Relaxed structures from a DFT study of gaseous Hf(OMe)2; name: dimethoxohafnium

They can include metastable forms and fragments. An ion may have rearranged or come apart. Learned potentials proposed many of the starting structures.

The neutral form of Hf(OMe)2 (2 C, 6 H, 1 Hf and 2 O atoms, singlet), relaxed in ωB97X-D3(BJ):
11
pbc="F F F"
Hf 0.178 1.048 -0.313
C 0.894 0.552 2.85
O 0.641 0.955 1.534
H 0.137 0.966 3.523
H 1.878 0.909 3.167
H 0.875 -0.54 2.928
C -0.939 -0.815 -2.772
O -0.461 0.129 -1.855
H -0.284 -0.851 -3.647
H -1.946 -0.542 -3.099
H -0.974 -1.81 -2.317

The cation of Hf(OMe)2 (2 C, 6 H, 1 Hf and 2 O atoms, charge +1, doublet), relaxed in ωB97X-D3(BJ):
11
pbc="F F F"
Hf 0.02 1.782 -0.445
C 0.745 0.333 2.367
O 0.466 1.146 1.227
H 0.045 0.597 3.16
H 1.767 0.529 2.69
H 0.629 -0.716 2.098
C -0.749 -0.801 -2.251
O -0.454 0.447 -1.624
H -0.06 -0.942 -3.083
H -1.776 -0.771 -2.616
H -0.632 -1.605 -1.525

The anion of Hf(OMe)2 (2 C, 6 H, 1 Hf and 2 O atoms, charge -1, doublet), relaxed in ωB97X-D3(BJ):
11
pbc="F F F"
Hf 0.009 -0.006 0.005
C 2.22 2.373 -0.839
O 1.315 1.398 -0.487
H 3.095 2.374 -0.171
H 1.77 3.378 -0.793
H 2.592 2.229 -1.866
C -2.221 -2.372 0.838
O -1.309 -1.402 0.49
H -2.13 -3.264 0.198
H -3.256 -2.006 0.745
H -2.084 -2.702 1.881
